Relaxed point defects in COAl2 (Pna21)

Each is one defect in a periodic cell, named by the atoms that it adds and removes. Nearby atoms may have rearranged, and its site needn't be the most stable one. Unless it was free, the lattice is the bulk crystal's, which may come from another functional.

O in place of one C atom (Al32C15O17, charge +1, atomic moments summing to 0.4 μB), loosely relaxed in r2SCAN:
64
Lattice="-5.6028 -6.2586 5.0728 5.6028 -6.2586 5.0728 -5.6028 6.2586 5.0728" pbc="T T T"
O -0.464 -0.779 2.549
Al -3.361 -2.231 4.428
Al -3.282 0.718 4.441
Al -0.451 -3.83 4.452
Al -0.467 -0.835 4.493
O -5.149 -5.462 5.086
O 0.447 -5.465 5.058
O -2.513 -3.857 5.051
O 3.257 -3.907 5.09
C 0.594 -2.321 5.053
C -2.286 -0.806 5.087
O -5.145 0.799 5.095
O -2.328 2.349 5.085
C -5.028 3.907 5.058
O -5.039 -2.554 5.326
Al -2.367 -6.974 6.942
Al 0.462 -8.587 6.965
Al 3.254 -6.992 6.985
Al -5.166 -5.459 7.038
Al 0.421 -5.384 6.979
Al -2.398 -3.965 6.989
Al 3.203 -3.96 7.019
Al 0.461 -2.355 6.978
Al -2.339 -0.726 7.008
Al -5.143 0.864 7.015
Al -2.333 2.327 7.032
Al -5.149 3.868 6.987
Al -5.131 -2.415 7.202
O -0.505 -6.97 7.481
O -3.238 -8.596 7.589
O 2.365 -8.632 7.589
C -3.373 -5.487 7.632
C 2.218 -5.478 7.584
C -6.19 -3.936 7.57
C -0.587 -3.867 7.564
O -3.281 -2.35 7.597
O -5.991 -0.791 7.583
O -0.447 -0.742 7.615
C -3.337 0.805 7.603
C -6.165 2.356 7.613
Al -0.287 -7.073 9.414
Al -3.207 -8.548 9.517
Al -6.072 -3.894 9.507
Al -0.451 -3.854 9.499
Al -8.828 -2.293 9.54
Al -0.432 -0.84 9.545
Al -8.86 0.746 9.461
Al -3.262 0.734 9.524
Al -0.507 -10.182 9.64
Al -3.191 -5.568 9.551
Al -3.217 -2.314 9.569
Al -6.035 -0.808 9.556
C -2.08 -7.109 10.104
O -2.336 -3.919 10.142
C -5.046 -2.365 10.091
C -7.847 -0.751 10.09
C -2.234 -0.778 10.131
O -5.206 -5.477 10.173
Al -2.307 -7.024 12.03
Al -5.171 -5.383 12.104
Al -2.35 -3.97 12.075
C -3.352 -5.506 12.603
O -3.238 -8.61 12.673
C -6.124 -3.819 12.786

O in place of one Al atom (Al31C16O17, charge +1), loosely relaxed in r2SCAN:
64
Lattice="-5.6028 -6.2586 5.0728 5.6028 -6.2586 5.0728 -5.6028 6.2586 5.0728" pbc="T T T"
O -0.619 -1.087 2.644
Al -0.446 -3.904 4.429
Al -0.471 -0.891 4.444
Al -3.252 0.742 4.429
Al 2.351 -5.533 4.49
Al -3.242 -2.288 4.462
O -2.39 -3.899 5.039
O 3.324 -3.901 5.034
C -5.069 -2.382 5.038
C -5.021 3.881 5.003
O 0.452 -5.504 5.083
C 0.554 -2.398 5.122
C -2.267 -0.766 5.082
O -5.142 0.76 5.064
O -2.379 2.352 5.09
Al -2.429 -3.884 6.95
Al -5.247 3.851 6.95
Al 0.525 -8.545 6.968
Al 3.336 -7.008 7.007
Al -2.608 -6.91 7.032
Al 0.473 -5.429 7.004
Al 3.383 -4.013 6.98
Al 0.27 -2.457 6.999
Al -4.981 -2.256 6.981
Al -2.328 -0.674 6.99
Al -5.154 0.823 6.999
Al -2.488 2.349 7.057
O -5.098 -5.1 7.428
C -5.781 -3.989 7.37
O -3.331 -8.583 7.628
O 2.329 -8.634 7.6
O -0.327 -7.024 7.612
C 2.304 -5.454 7.576
C -0.664 -4.018 7.619
O -3.186 -2.263 7.594
O -6.025 -0.807 7.584
O -0.493 -0.817 7.607
C -3.372 0.792 7.641
C -6.171 2.288 7.585
C -3.657 -5.232 7.652
Al -0.432 -10.15 9.374
Al -8.898 0.736 9.445
Al -0.428 -7.083 9.499
Al -0.477 -3.897 9.536
Al -8.794 -2.274 9.519
Al -3.209 -2.288 9.539
Al -3.264 -8.559 9.57
Al -3.343 -5.455 9.624
Al -6.078 -0.818 9.559
Al -0.419 -0.807 9.598
O 0.447 -11.717 9.701
C -2.251 -6.997 10.004
C -5.048 -2.363 10.044
O -5.192 -5.536 10.192
O -2.367 -3.885 10.16
C -2.233 -0.784 10.155
C -7.874 -0.719 10.21
Al -6.108 -3.921 10.334
Al -2.282 -7.029 11.961
Al -2.36 -3.975 12.078
Al -5.141 -5.543 12.206
C -6.172 -3.882 12.432
C -3.307 -5.54 12.579
O -2.871 -8.656 12.711

O in place of one Al atom (Al31C16O17, charge +3), loosely relaxed in r2SCAN:
64
Lattice="-5.6028 -6.2586 5.0728 5.6028 -6.2586 5.0728 -5.6028 6.2586 5.0728" pbc="T T T"
O -0.536 -0.96 2.618
Al -0.42 -3.897 4.411
Al -0.474 -0.892 4.447
Al -3.259 0.738 4.439
Al -3.274 -2.302 4.464
O -2.428 -3.927 5.017
O 3.324 -3.916 5.046
C -5.019 3.885 4.959
O 0.452 -5.508 5.074
C -5.103 -2.405 5.088
C 0.55 -2.398 5.146
C -2.283 -0.795 5.064
O -5.153 0.755 5.06
O -2.399 2.342 5.095
Al 3.305 -4.006 6.95
Al -2.374 -3.892 6.871
Al -5.217 3.915 6.917
Al 3.36 -7.001 7.017
Al 0.486 -5.424 6.981
Al 0.211 -2.451 7.014
Al -5.022 -2.187 7.008
Al -2.348 -0.698 6.967
Al -5.163 0.864 6.991
Al -2.501 2.323 7.047
Al -2.354 -7.011 7.134
O -4.852 -4.817 7.504
C -5.847 -4.067 7.476
O -3.315 -8.588 7.619
O 2.306 -8.633 7.604
O -0.357 -7.043 7.584
C 2.301 -5.469 7.583
C -0.676 -4.048 7.622
O -3.243 -2.369 7.577
O -6.055 -0.761 7.568
O -0.537 -0.823 7.605
C -3.386 0.763 7.636
C -6.157 2.354 7.573
O -8.369 -2.397 7.654
C -3.647 -5.236 7.79
Al -0.454 -10.147 9.361
Al -8.897 0.714 9.382
Al -3.287 -8.589 9.548
Al -0.406 -7.082 9.507
Al -0.482 -3.901 9.541
Al -8.782 -2.27 9.53
Al -3.204 -2.308 9.53
Al -6.095 -0.796 9.547
O 0.447 -11.719 9.639
Al -0.437 -0.817 9.582
Al -3.259 0.694 9.556
C -2.253 -7.023 9.917
Al -3.364 -5.463 9.898
C -5.072 -2.384 9.964
O -5.233 -5.54 10.192
O -2.363 -3.882 10.169
C -2.243 -0.806 10.163
Al -6.142 -3.935 10.323
C -7.881 -0.689 10.256
Al -2.268 -7.062 11.918
Al -5.066 -2.304 11.993
Al -2.345 -3.936 12.088
Al -5.187 -5.542 12.251
C -6.184 -3.863 12.422
C -3.31 -5.547 12.472

O in place of one Al atom (Al31C16O17, charge -1), loosely relaxed in r2SCAN:
64
Lattice="-5.6028 -6.2586 5.0728 5.6028 -6.2586 5.0728 -5.6028 6.2586 5.0728" pbc="T T T"
O -0.434 -0.741 2.548
Al -0.467 -3.856 4.476
Al -3.302 -2.359 4.548
Al -0.475 -0.834 4.481
Al -3.267 0.746 4.474
O -5.147 -5.549 5.045
O 3.151 -3.905 5.013
C -2.294 -0.808 5.049
O -2.325 2.358 5.028
C -5.041 3.875 5.045
O 0.46 -5.483 5.073
O -2.356 -3.92 5.101
C 0.535 -2.331 5.084
O -5.176 0.735 5.099
C -5.148 -2.572 5.249
O -5.14 -2.834 6.733
Al 3.204 -3.881 6.927
Al -2.34 -6.974 7.017
Al 3.263 -6.972 7.027
Al 0.5 -5.465 7.025
Al -5.144 -5.429 6.952
Al 0.438 -2.397 7.006
Al -2.371 -0.761 6.983
Al -2.385 2.309 6.986
Al -5.159 3.89 6.973
Al -2.337 -3.931 7.057
Al -5.227 0.838 7.052
C -6.129 -3.787 7.318
O -3.269 -8.596 7.607
C -3.369 -5.455 7.61
C 2.312 -5.423 7.625
C -0.504 -3.98 7.585
O -0.429 -0.751 7.606
C -3.385 0.785 7.566
C -6.187 2.422 7.616
O 2.279 -8.587 7.657
O -0.371 -7.083 7.675
O -2.789 -2.325 7.737
O -6.254 -0.517 7.676
Al -6.018 -3.802 9.356
Al -0.54 -10.241 9.504
Al -3.282 -8.535 9.533
Al -3.267 -5.497 9.529
Al -0.452 -3.91 9.505
Al -8.834 -2.287 9.539
Al -3.197 -2.26 9.49
Al -0.452 -0.867 9.535
Al -6.057 -0.833 9.456
Al -8.857 0.738 9.514
Al -3.292 0.723 9.495
Al -0.455 -7.168 9.669
C -2.276 -7.03 10.133
O -5.219 -5.451 10.1
C -5.019 -2.339 10.075
O -2.347 -3.901 10.158
C -7.838 -0.777 10.167
C -2.235 -0.739 10.183
Al -5.167 -2.401 11.996
Al -2.345 -6.942 12.067
Al -5.2 -5.401 12.062
Al -2.383 -3.928 12.092
O -3.265 -8.57 12.679
C -3.406 -5.438 12.657
C -6.195 -3.881 12.666

O in place of one Al atom (Al31C16O17, charge -3), loosely relaxed in r2SCAN:
64
Lattice="-5.6028 -6.2586 5.0728 5.6028 -6.2586 5.0728 -5.6028 6.2586 5.0728" pbc="T T T"
O -0.414 -0.801 2.563
Al -3.116 -2.388 4.302
Al -3.255 0.74 4.42
Al -0.434 -3.872 4.485
Al -0.446 -0.821 4.519
C -4.926 -2.4 4.855
C -2.277 -0.819 5.011
O -5.1 -5.545 5.1
O 0.434 -5.494 5.09
O -2.309 -3.95 5.095
O 3.154 -3.933 5.072
C 0.567 -2.341 5.084
O -5.2 0.839 5.054
O -2.388 2.322 5.093
C -5.048 3.882 5.087
O -4.857 -1.49 6.075
Al -3.201 -0.979 6.717
Al 0.404 -8.674 7.04
Al -2.351 -7.024 7.029
Al 3.299 -6.962 6.988
Al 0.409 -5.469 7.008
Al -5.139 -5.422 7.023
Al 3.185 -3.993 7.022
Al 0.444 -2.369 7.01
Al -2.369 2.203 7.03
Al -5.144 3.875 7.003
Al -2.351 -3.966 7.068
Al -5.31 0.837 7.055
O 2.39 -8.624 7.511
C -6.235 -4.002 7.469
O -3.254 -8.642 7.641
O -0.495 -7.036 7.601
C 2.188 -5.52 7.594
C -0.525 -3.935 7.576
C -3.481 0.738 7.569
C -6.194 2.435 7.642
C -3.346 -5.51 7.652
O -2.977 -2.429 7.742
O -0.154 -0.79 7.698
O -6.32 -0.456 7.818
Al -5.972 -3.837 9.326
Al -0.441 -3.865 9.486
Al -3.222 -2.277 9.524
Al -6.082 -0.861 9.538
Al -0.416 -0.853 9.509
Al -8.849 0.719 9.517
Al -3.267 0.694 9.48
Al -3.236 -8.565 9.57
Al -3.241 -5.553 9.572
Al -8.848 -2.324 9.582
Al -0.482 -10.17 9.731
Al -0.379 -7.104 9.659
O -2.331 -3.922 10.148
C -2.211 -7.07 10.185
O -5.148 -5.489 10.168
C -5.041 -2.368 10.163
C -7.876 -0.807 10.192
C -2.209 -0.757 10.151
Al -2.346 -3.954 12.047
Al -2.332 -6.986 12.124
Al -5.184 -5.43 12.146
O -3.249 -8.626 12.72
C -3.362 -5.427 12.664
C -6.201 -3.931 12.802

O in place of one Al atom (Al31C16O17, charge -5), loosely relaxed in r2SCAN:
64
Lattice="-5.6028 -6.2586 5.0728 5.6028 -6.2586 5.0728 -5.6028 6.2586 5.0728" pbc="T T T"
O -0.491 -0.879 2.609
Al -0.377 -3.886 4.406
Al -3.156 -2.289 4.393
Al -3.286 0.71 4.446
Al -0.447 -0.799 4.451
O -2.309 -3.907 5.046
O 3.166 -3.855 4.962
C 0.528 -2.32 5.032
C -5.055 3.913 5.025
O 0.578 -5.29 5.113
C -2.242 -0.76 5.102
O -5.196 0.723 5.062
O -2.75 2.29 5.218
Al -2.428 -6.907 6.89
Al 0.477 -5.475 6.923
Al 0.47 -2.427 6.938
Al 3.384 -6.973 6.964
Al 3.439 -4.054 7.003
Al -2.291 -3.907 7.023
Al -2.324 -0.756 7.017
Al -5.226 0.724 7.047
Al -2.577 2.237 7.036
Al -5.186 3.925 6.955
Al -5.241 -4.537 7.122
Al 0.421 -8.616 7.346
C -3.485 -5.349 7.536
O -3.299 -8.58 7.59
O 2.731 -8.59 7.616
O -0.636 -6.892 7.562
C 2.285 -5.503 7.591
C -0.478 -3.967 7.573
O -0.4 -0.826 7.566
O -6.29 -0.626 7.552
C -3.437 0.669 7.645
C -6.067 2.342 7.555
O -2.797 -2.329 7.733
O -5.261 -2.911 7.862
C -6.55 -3.505 8.452
Al -6.147 -1.556 9.147
C 0.576 -8.636 9.39
Al -8.763 0.707 9.386
Al -3.286 -8.531 9.516
Al -0.483 -7.088 9.474
Al -3.288 -5.478 9.487
Al -0.422 -3.877 9.487
Al -8.832 -2.359 9.466
Al -3.212 -2.232 9.536
Al -0.395 -0.822 9.514
Al -3.31 0.726 9.547
Al -0.457 -10.247 9.558
C -2.278 -7.018 10.046
O -2.281 -3.901 10.098
C -7.808 -0.835 10.057
C -2.169 -0.705 10.122
O -5.066 -5.557 10.218
Al -6.007 -3.864 10.318
C -4.868 -2.264 10.482
Al -2.373 -6.962 11.968
Al -2.252 -3.906 12.02
Al -5.119 -5.498 12.224
C -6.31 -4.02 12.402
C -3.279 -5.389 12.546
O -3.348 -8.519 12.596
O -5.018 -5.556 14.639

O in place of one Al atom (Al31C16O17, charge +2, atomic moments summing to 0.6 μB), loosely relaxed in r2SCAN:
64
Lattice="-5.6028 -6.2586 5.0728 5.6028 -6.2586 5.0728 -5.6028 6.2586 5.0728" pbc="T T T"
O -0.573 -1.011 2.631
Al -0.439 -3.9 4.421
Al -0.474 -0.894 4.448
Al -3.255 0.739 4.436
Al -3.253 -2.299 4.464
O -2.401 -3.91 5.034
O 3.32 -3.909 5.037
C -5.017 3.884 4.984
O 0.451 -5.506 5.081
C -5.083 -2.399 5.066
C 0.551 -2.399 5.134
C -2.275 -0.781 5.077
O -5.147 0.755 5.065
O -2.386 2.346 5.091
Al 0.524 -8.551 6.946
Al -2.397 -3.882 6.912
Al -5.232 3.887 6.936
Al 3.347 -7.008 7.011
Al 0.475 -5.426 6.997
Al 3.341 -4.015 6.955
Al 0.248 -2.451 7.01
Al -5.005 -2.213 7
Al -2.337 -0.685 6.984
Al -5.162 0.849 6.996
Al -2.479 -6.946 7.08
Al -2.494 2.341 7.056
O -4.979 -4.991 7.437
C -5.808 -4.025 7.366
O -3.319 -8.579 7.627
O 2.313 -8.63 7.602
O -0.361 -7.032 7.603
C 2.301 -5.465 7.581
C -0.666 -4.027 7.625
O -8.425 -2.403 7.642
O -3.218 -2.31 7.586
O -6.04 -0.782 7.579
O -0.511 -0.816 7.608
C -3.381 0.781 7.637
C -6.169 2.327 7.578
C -3.623 -5.238 7.692
Al -0.44 -10.159 9.369
Al -8.904 0.721 9.433
Al -0.424 -7.085 9.512
Al -0.478 -3.898 9.543
Al -8.786 -2.272 9.523
Al -3.208 -2.298 9.537
Al -3.276 -8.571 9.561
Al -6.087 -0.806 9.552
Al -0.426 -0.81 9.594
Al -3.259 0.709 9.557
O 0.445 -11.719 9.707
Al -3.347 -5.46 9.703
C -2.254 -7.011 9.98
C -5.062 -2.375 10.002
O -5.203 -5.535 10.189
O -2.372 -3.889 10.163
C -2.239 -0.796 10.157
C -7.874 -0.711 10.231
Al -6.124 -3.926 10.34
Al -2.285 -7.036 11.948
Al -2.36 -3.966 12.085
Al -5.153 -5.547 12.205
C -6.175 -3.879 12.43
C -3.311 -5.544 12.56

O in place of one Al atom (Al31C16O17, charge +4, atomic moments summing to 0.6 μB), loosely relaxed in r2SCAN:
64
Lattice="-5.6028 -6.2586 5.0728 5.6028 -6.2586 5.0728 -5.6028 6.2586 5.0728" pbc="T T T"
Al -2.21 -0.806 2.022
O -0.501 -0.954 2.636
Al -0.429 -3.892 4.408
Al -3.259 0.719 4.413
Al -3.276 -2.318 4.471
Al -0.45 -0.888 4.459
O -2.413 -3.932 5.023
O 3.326 -3.923 5.027
C -2.274 -0.8 5.039
O -5.138 0.764 5.047
C -5.044 3.921 4.972
O 0.438 -5.505 5.068
C -5.098 -2.392 5.099
O -2.427 2.334 5.064
C 0.552 -2.4 5.151
Al 3.326 -4.003 6.917
Al -2.358 -3.89 6.882
Al -2.341 -0.707 6.946
Al -5.206 3.916 6.945
Al 0.463 -5.426 6.967
Al 0.227 -2.438 7.019
Al -5.015 -2.178 7.022
Al -5.164 0.851 6.99
Al -2.507 2.311 7.043
Al -2.358 -7.023 7.156
C 2.309 -5.49 7.514
O -4.846 -4.808 7.501
C -5.844 -4.065 7.454
O -3.326 -8.605 7.613
O 2.307 -8.646 7.61
O -0.356 -7.039 7.583
C -0.657 -4.03 7.64
O -8.401 -2.412 7.64
O -3.221 -2.357 7.588
O -6.072 -0.764 7.568
O -0.544 -0.811 7.626
C -3.383 0.74 7.634
C -6.152 2.352 7.562
C -3.645 -5.228 7.791
Al -0.447 -10.123 9.351
Al -8.897 0.72 9.391
Al -3.291 -8.593 9.542
Al -0.404 -7.079 9.505
Al -8.787 -2.273 9.499
Al -3.228 -2.323 9.536
Al -6.113 -0.796 9.541
Al -3.263 0.703 9.549
Al -0.491 -3.913 9.562
Al -0.409 -0.746 9.6
O 0.458 -11.68 9.664
C -2.255 -7.023 9.903
Al -3.369 -5.463 9.893
C -5.085 -2.376 9.961
O -5.239 -5.533 10.198
O -2.372 -3.877 10.172
C -2.233 -0.821 10.221
Al -6.157 -3.926 10.318
C -7.903 -0.702 10.269
Al -2.276 -7.066 11.907
Al -5.074 -2.301 11.99
Al -2.349 -3.952 12.094
Al -5.19 -5.535 12.226
C -6.193 -3.86 12.414
C -3.316 -5.557 12.478

O in place of one Al atom (Al31C16O17, charge -2, atomic moments summing to 0.5 μB), loosely relaxed in r2SCAN:
64
Lattice="-5.6028 -6.2586 5.0728 5.6028 -6.2586 5.0728 -5.6028 6.2586 5.0728" pbc="T T T"
Al 0.46 -2.373 1.928
O -0.421 -0.769 2.565
Al -3.134 -2.407 4.307
Al -3.265 0.741 4.425
Al -0.428 -3.875 4.486
Al -0.46 -0.84 4.527
C -4.944 -2.451 4.897
C -2.3 -0.83 5.002
O -5.128 -5.532 5.098
O 0.452 -5.494 5.093
O -2.298 -3.951 5.096
O 3.198 -3.919 5.06
C 0.575 -2.345 5.086
O -5.183 0.82 5.055
O -2.359 2.318 5.097
C -5.038 3.877 5.086
O -4.886 -1.542 6.102
Al -3.215 -0.986 6.716
Al -2.332 -7.014 7.033
Al 3.292 -6.972 6.985
Al -5.113 -5.454 7.002
Al 0.444 -5.461 7.009
Al 3.153 -3.917 6.973
Al 0.437 -2.363 7.011
Al -2.393 2.211 7.031
Al -2.327 -3.965 7.059
Al -5.314 0.85 7.063
O 2.364 -8.612 7.509
O -3.25 -8.638 7.641
O -0.452 -7.036 7.603
C -3.34 -5.495 7.647
C 2.246 -5.477 7.589
C -6.293 -4.097 7.617
C -0.506 -3.939 7.581
C -3.484 0.737 7.567
C -6.199 2.452 7.641
O -2.974 -2.437 7.729
O -0.161 -0.791 7.7
O -6.326 -0.454 7.809
Al -6.04 -3.874 9.519
Al -0.434 -3.875 9.491
Al -3.217 -2.284 9.509
Al -6.079 -0.851 9.531
Al -0.422 -0.867 9.51
Al -8.84 0.728 9.522
Al -3.27 0.684 9.477
Al -0.484 -10.188 9.587
Al -3.236 -8.548 9.556
Al -3.237 -5.54 9.566
Al -8.842 -2.308 9.582
Al -0.37 -7.123 9.672
O -2.332 -3.92 10.144
C -5.038 -2.361 10.135
C -2.209 -7.06 10.179
O -5.176 -5.497 10.179
C -7.868 -0.799 10.198
C -2.212 -0.764 10.151
Al -2.351 -3.941 12.042
Al -2.343 -6.95 12.117
Al -5.182 -5.449 12.14
Al -5.184 -2.403 12.079
O -3.23 -8.598 12.712
C -3.37 -5.407 12.672
C -6.201 -3.927 12.72

O in place of one Al atom (Al31C16O17, charge -4, atomic moments summing to 0.4 μB), loosely relaxed in r2SCAN:
64
Lattice="-5.6028 -6.2586 5.0728 5.6028 -6.2586 5.0728 -5.6028 6.2586 5.0728" pbc="T T T"
Al 0.412 -2.331 1.901
O -0.493 -0.857 2.608
Al -0.382 -3.892 4.42
Al -3.167 -2.294 4.411
Al -0.451 -0.82 4.451
Al -3.293 0.707 4.456
O -5.068 -5.488 4.676
O 3.257 -3.855 5.017
C 0.546 -2.328 5.04
C -5.067 3.919 5.046
O 0.582 -5.291 5.123
O -2.316 -3.906 5.061
C -2.241 -0.763 5.109
O -5.184 0.731 5.076
O -2.681 2.305 5.193
Al -2.395 -6.93 6.888
Al 0.466 -5.468 6.933
Al 3.37 -6.961 6.97
Al 3.29 -3.958 7.047
Al -2.291 -3.903 7.029
Al 0.448 -2.423 6.951
Al -2.33 -0.75 7.028
Al -2.569 2.246 7.027
Al -5.225 0.742 7.057
Al -5.203 -4.654 7.18
Al 0.47 -8.609 7.31
C -3.444 -5.381 7.536
O -6.277 -0.624 7.549
O -3.278 -8.589 7.603
O 2.671 -8.585 7.602
O -0.612 -6.908 7.557
C 2.271 -5.498 7.604
C -0.483 -3.964 7.588
O -0.384 -0.806 7.585
C -6.089 2.352 7.57
O -5.222 -2.951 7.727
O -2.784 -2.324 7.74
C -3.43 0.695 7.653
C -6.493 -3.543 8.321
Al -6.146 -1.548 9.119
Al -0.468 -10.219 9.341
C 0.568 -8.642 9.396
Al -8.798 0.719 9.434
Al -3.261 -8.527 9.531
Al -0.474 -7.087 9.483
Al -3.266 -5.48 9.48
Al -0.431 -3.875 9.501
Al -8.866 -2.339 9.503
Al -3.209 -2.238 9.531
Al -0.395 -0.798 9.54
Al -3.309 0.719 9.561
C -7.808 -0.841 10.047
C -2.268 -7.008 10.069
O -2.291 -3.906 10.114
C -2.177 -0.709 10.132
O -5.073 -5.56 10.194
Al -6.057 -3.868 10.245
C -4.892 -2.292 10.426
Al -2.366 -6.946 11.988
Al -2.277 -3.914 12.037
Al -5.118 -5.515 12.11
C -6.292 -4.026 12.368
O -3.339 -8.569 12.604
C -3.316 -5.4 12.591

O in place of one Al atom (Al31C16O17, charge -6, atomic moments summing to 0.4 μB), loosely relaxed in r2SCAN:
64
Lattice="-5.6028 -6.2586 5.0728 5.6028 -6.2586 5.0728 -5.6028 6.2586 5.0728" pbc="T T T"
Al 0.422 -2.336 1.905
Al -2.196 2.257 2.046
O -0.478 -0.877 2.62
O 3.205 -3.921 4.274
Al -0.357 -3.886 4.429
Al -3.147 -2.289 4.365
Al -0.412 -0.808 4.457
Al -3.283 0.721 4.525
C 0.566 -2.329 5.049
O 0.622 -5.277 5.115
O -2.303 -3.904 5.05
C -2.211 -0.786 5.081
O -5.233 0.72 5.064
C -5.119 3.926 5.06
O -2.841 2.311 5.29
Al -2.446 -6.904 6.912
Al 0.504 -5.475 6.927
Al 3.394 -6.94 6.977
Al -2.287 -3.914 7.023
Al 0.486 -2.423 6.959
Al -2.318 -0.797 6.98
Al -5.254 0.693 7.037
Al -5.263 -4.54 7.142
Al -2.567 2.223 7.153
Al 0.412 -8.61 7.329
C -3.488 -5.334 7.541
O 2.767 -8.585 7.602
O -3.33 -8.523 7.561
O -0.641 -6.889 7.568
C -0.473 -3.97 7.568
O -0.42 -0.823 7.566
O -6.321 -0.645 7.57
C -3.471 0.575 7.552
C -6.047 2.328 7.585
C 2.275 -5.522 7.666
O -2.786 -2.347 7.746
O -5.283 -2.921 7.887
C -6.542 -3.549 8.536
Al -6.171 -1.571 9.16
C 0.581 -8.645 9.365
Al -8.761 0.714 9.384
Al -3.315 0.702 9.44
Al -0.504 -10.233 9.523
Al -3.231 -8.578 9.545
Al -0.481 -7.093 9.466
Al -3.271 -5.483 9.484
Al -0.426 -3.876 9.484
Al -3.194 -2.209 9.545
Al -0.412 -0.807 9.516
Al -8.887 -2.332 9.562
C -2.27 -7.017 10.046
O -2.273 -3.894 10.107
C -7.813 -0.817 10.089
C -2.175 -0.668 10.131
O -5.017 -5.584 10.207
Al -5.916 -3.866 10.349
C -4.846 -2.216 10.476
Al -2.398 -6.996 11.978
Al -2.227 -3.908 12.029
Al -5.101 -5.506 12.238
C -6.267 -4.028 12.298
C -3.26 -5.381 12.547
O -3.461 -8.365 12.771
O -5.036 -5.538 14.603

C in place of one O atom (Al32C17O15, charge -1, atomic moments summing to 0.6 μB), relaxed in r2SCAN:
64
Lattice="-5.6028 -6.2586 5.0728 5.6028 -6.2586 5.0728 -5.6028 6.2586 5.0728" pbc="T T T"
O -0.474 -0.788 2.556
Al -0.457 -3.864 4.458
Al -3.222 -2.288 4.493
Al -0.434 -0.826 4.479
Al -3.259 0.74 4.454
C -5.111 -5.474 4.992
O 0.45 -5.488 5.077
O -2.324 -3.881 5.066
O 3.216 -3.896 5.089
C 0.564 -2.35 5.061
C -5.026 -2.269 5.068
C -2.233 -0.762 5.07
O -5.164 0.784 5.078
O -2.363 2.347 5.097
C -5.04 3.843 5.06
Al 0.481 -8.636 7.024
Al -2.371 -6.99 6.971
Al 3.263 -7.003 6.982
Al -5.215 -5.375 6.964
Al 0.435 -5.427 7
Al -2.383 -3.981 6.992
Al 3.232 -3.956 7.018
Al -5.155 -2.374 6.981
Al 0.439 -2.39 6.984
Al -2.337 -0.745 6.994
Al -5.163 0.842 7.019
Al -2.38 2.294 7.021
Al -5.164 3.874 6.979
O -3.253 -8.614 7.604
O 2.364 -8.619 7.628
O -0.438 -7.028 7.608
C -3.392 -5.487 7.627
C 2.235 -5.485 7.598
C -6.19 -3.854 7.648
C -0.578 -3.919 7.582
O -3.254 -2.361 7.608
O -6.037 -0.766 7.619
O -0.463 -0.806 7.585
C -3.361 0.77 7.612
C -6.161 2.356 7.609
Al -3.241 -8.563 9.543
Al -0.438 -7.06 9.537
Al -0.462 -3.885 9.506
Al -3.248 -2.325 9.545
Al -8.879 0.732 9.456
Al -3.229 0.723 9.538
Al -0.414 -10.083 9.577
Al -3.292 -5.528 9.574
Al -6.066 -3.869 9.561
Al -8.845 -2.29 9.554
Al -6.025 -0.847 9.556
Al -0.42 -0.843 9.588
C -2.236 -7.047 10.109
O -2.349 -3.914 10.131
C -7.822 -0.776 10.12
C -2.264 -0.828 10.135
O -5.175 -5.483 10.166
C -5.038 -2.37 10.172
Al -2.331 -7.012 12.036
Al -2.345 -3.957 12.066
Al -5.168 -5.444 12.164
C -3.322 -5.485 12.577
O -3.261 -8.605 12.681
C -6.172 -3.888 12.676

C in place of one Al atom (Al31C17O16, charge +1), loosely relaxed in r2SCAN:
64
Lattice="-5.6028 -6.2586 5.0728 5.6028 -6.2586 5.0728 -5.6028 6.2586 5.0728" pbc="T T T"
O -0.579 -1.01 2.622
Al -0.444 -3.898 4.426
Al -0.471 -0.907 4.441
Al -3.257 0.726 4.445
Al -3.269 -2.285 4.466
O -5.129 -5.463 4.739
O -2.338 2.357 5.039
C -5.027 3.884 5.013
O 0.452 -5.495 5.077
O -2.408 -3.911 5.054
O 3.312 -3.913 5.093
C -5.077 -2.374 5.077
C 0.565 -2.399 5.106
C -2.261 -0.786 5.087
O -5.159 0.759 5.06
Al -2.383 -3.88 6.935
Al 3.332 -7.016 6.999
Al 0.462 -5.432 6.996
Al 3.33 -4.026 6.992
Al 0.365 -2.429 7.008
Al -5.074 -2.331 6.991
Al -2.334 -0.702 6.999
Al -5.165 0.824 6.994
Al -2.405 2.326 7.006
Al -5.222 3.876 6.956
Al -2.427 -6.973 7.053
C -4.827 -4.799 7.545
O -3.294 -8.578 7.61
O 2.315 -8.632 7.604
O -0.445 -7.018 7.596
C 2.278 -5.487 7.59
C -5.939 -4.078 7.646
C -0.63 -3.981 7.605
O -3.244 -2.337 7.604
O -6.061 -0.827 7.588
O -0.472 -0.804 7.601
C -3.373 0.798 7.612
C -6.177 2.308 7.58
C -3.613 -5.324 7.651
Al -0.416 -10.163 9.439
Al -8.919 0.732 9.43
Al -3.253 -8.586 9.547
Al -0.426 -7.098 9.513
Al -0.47 -3.886 9.528
Al -8.811 -2.268 9.544
Al -3.242 0.728 9.538
Al -3.223 -2.271 9.555
Al -6.072 -0.806 9.563
Al -0.402 -0.793 9.59
Al -3.332 -5.478 9.728
Al -6.065 -3.915 9.738
C -2.253 -7.023 10.007
O -2.381 -3.891 10.143
C -5.049 -2.336 10.073
C -2.222 -0.778 10.139
O -5.189 -5.525 10.174
C -7.874 -0.705 10.2
Al -2.313 -7.03 11.967
Al -5.146 -2.36 12.015
Al -5.198 -5.47 12.131
Al -2.374 -3.958 12.09
C -3.347 -5.529 12.549
C -6.18 -3.877 12.568
O -2.992 -8.659 12.693
